Relaxed structures: Im-3m W(100) on I-42d SiO2(110)

5 cells of W(100) on 2 of SiO2(110), with [012] along [1-10]; the film is strained by +3.3% and −2.2% in the plane and −0.2% along its normal. The learned potential PET-MAD placed the film on the substrate, for up to three pairs of terminations. DFT then relaxed up to 6 Å on each side of the interface, with the rest of the substrate held and the rest of the film rigid, and the same atoms of each slab alone.

The interface (O44Si22W40), relaxed in r2SCAN+rVV10:
106
Lattice="4.7502 5.0174 0 -5.2997 5.0174 0 0 0 44.8" pbc="T T F"
O 0.726 2.079 7.142
O 0.452 7.096 7.142
Si 1.906 2.477 7.997
Si 1.631 7.495 7.997
O -2.53 3.944 8.276
O 2.495 3.944 8.276
O -2.566 6.505 8.964
O 2.459 6.505 8.964
Si -2.771 4.988 9.487
Si 2.254 4.988 9.487
O -4.275 4.742 10.018
O 0.75 4.742 10.018
O -1.76 4.736 10.714
O 3.265 4.736 10.714
Si -5.288 5.017 11.24
Si -0.263 5.017 11.24
O 0.188 1.528 11.728
O -0.087 6.546 11.728
O 0.05 4.034 12.479
O -0.225 9.051 12.479
Si -0.137 2.509 12.97
Si -0.412 7.526 12.97
O -1.65 2.238 13.461
O -1.925 7.256 13.461
O 0.863 2.238 14.207
O 0.588 7.256 14.207
Si -2.65 2.509 14.697
Si 2.375 2.509 14.697
O -2.462 4.034 15.188
O 2.563 4.034 15.188
O -2.6 6.543 15.934
O 2.425 6.543 15.934
Si -2.787 5.017 16.425
Si 2.238 5.017 16.425
O -4.3 4.747 16.916
O 0.725 4.747 16.916
O -1.787 4.747 17.661
O 3.238 4.747 17.661
Si 0 0 18.152
Si -0.275 5.017 18.152
O 0.188 1.525 18.643
O -0.087 6.543 18.643
O 0.05 4.034 19.389
O -0.225 9.051 19.389
Si -0.137 2.509 19.88
Si -0.412 7.526 19.88
O -1.903 7.067 20.3
O -1.645 2.39 20.462
O 0.89 2.201 21.082
O 0.578 7.315 21.134
Si -2.879 7.425 21.527
Si 2.072 7.538 21.704
O 2.806 3.945 21.861
O -2.612 3.937 22.484
O 2.401 6.377 22.763
O -2.629 6.526 22.836
Si 2.314 4.822 23.115
O 0.824 4.302 23.46
Si -2.71 5.107 23.593
O 3.291 4.546 24.41
O -4.07 5.044 24.509
O -1.456 5.029 24.631
Si 0.185 4.561 24.948
O -0.661 2.017 25.02
Si -0.305 0.436 25.22
O 0.682 6.133 25.328
W 0.148 2.824 26.753
W 2.993 3.876 26.837
W -1.1 5.7 26.832
W -3.962 4.897 26.916
W 1.778 6.727 26.866
W -1.914 3.777 28.343
W -3.101 6.842 28.337
W -0.146 7.825 28.324
W -0.772 0.758 28.352
W 1.029 4.817 28.378
W -1.055 5.817 29.947
W 0.126 2.787 29.951
W 3.099 3.82 29.97
W -3.988 4.809 29.974
W 1.912 6.815 29.967
W -0.758 0.792 31.521
W -1.933 3.797 31.513
W 1.028 4.801 31.512
W -3.093 6.809 31.509
W -0.142 7.818 31.51
W 0.134 2.797 33.112
W 3.094 3.801 33.112
W -3.995 4.804 33.112
W -1.035 5.808 33.112
W 1.925 6.811 33.112
W -0.76 0.791 34.65
W -1.93 3.801 34.65
W 1.03 4.805 34.65
W -3.1 6.812 34.65
W -0.14 7.815 34.65
W 0.135 2.799 36.297
W 3.095 3.803 36.297
W -3.995 4.806 36.297
W -1.035 5.81 36.297
W 1.925 6.813 36.297
W -0.762 0.797 37.683
W -1.932 3.807 37.683
W 1.028 4.811 37.683
W -3.101 6.818 37.683
W -0.141 7.821 37.683

The strained slab of Im-3m W(100) alone (W40), relaxed in r2SCAN+rVV10:
40
Lattice="4.7502 5.0174 0 -5.2997 5.0174 0 0 0 24" pbc="T T F"
W -0.106 2.961 6.588
W 2.845 3.916 6.592
W -4.009 4.814 6.637
W -0.809 5.709 6.591
W 2.137 6.663 6.588
W -3.115 6.813 8.007
W -0.151 7.83 8.007
W -0.73 0.76 8.053
W -1.987 3.848 8.052
W 1.017 4.812 8.104
W 0.116 2.81 9.662
W 3.091 3.802 9.672
W -4.009 4.813 9.686
W -1.059 5.824 9.671
W 1.916 6.815 9.662
W -0.775 0.789 11.214
W -1.942 3.819 11.214
W 1.017 4.813 11.225
W -3.118 6.817 11.219
W -0.149 7.826 11.219
W 0.121 2.806 12.821
W 3.081 3.809 12.821
W -4.009 4.813 12.821
W -1.049 5.816 12.821
W 1.911 6.82 12.821
W -0.774 0.799 14.358
W -1.944 3.81 14.358
W 1.016 4.813 14.358
W -3.113 6.82 14.358
W -0.153 7.824 14.358
W 0.121 2.808 16.006
W 3.082 3.811 16.006
W -4.008 4.815 16.006
W -1.048 5.818 16.006
W 1.912 6.822 16.006
W -0.775 0.805 17.391
W -1.945 3.816 17.391
W 1.015 4.819 17.391
W -3.115 6.826 17.391
W -0.155 7.83 17.391
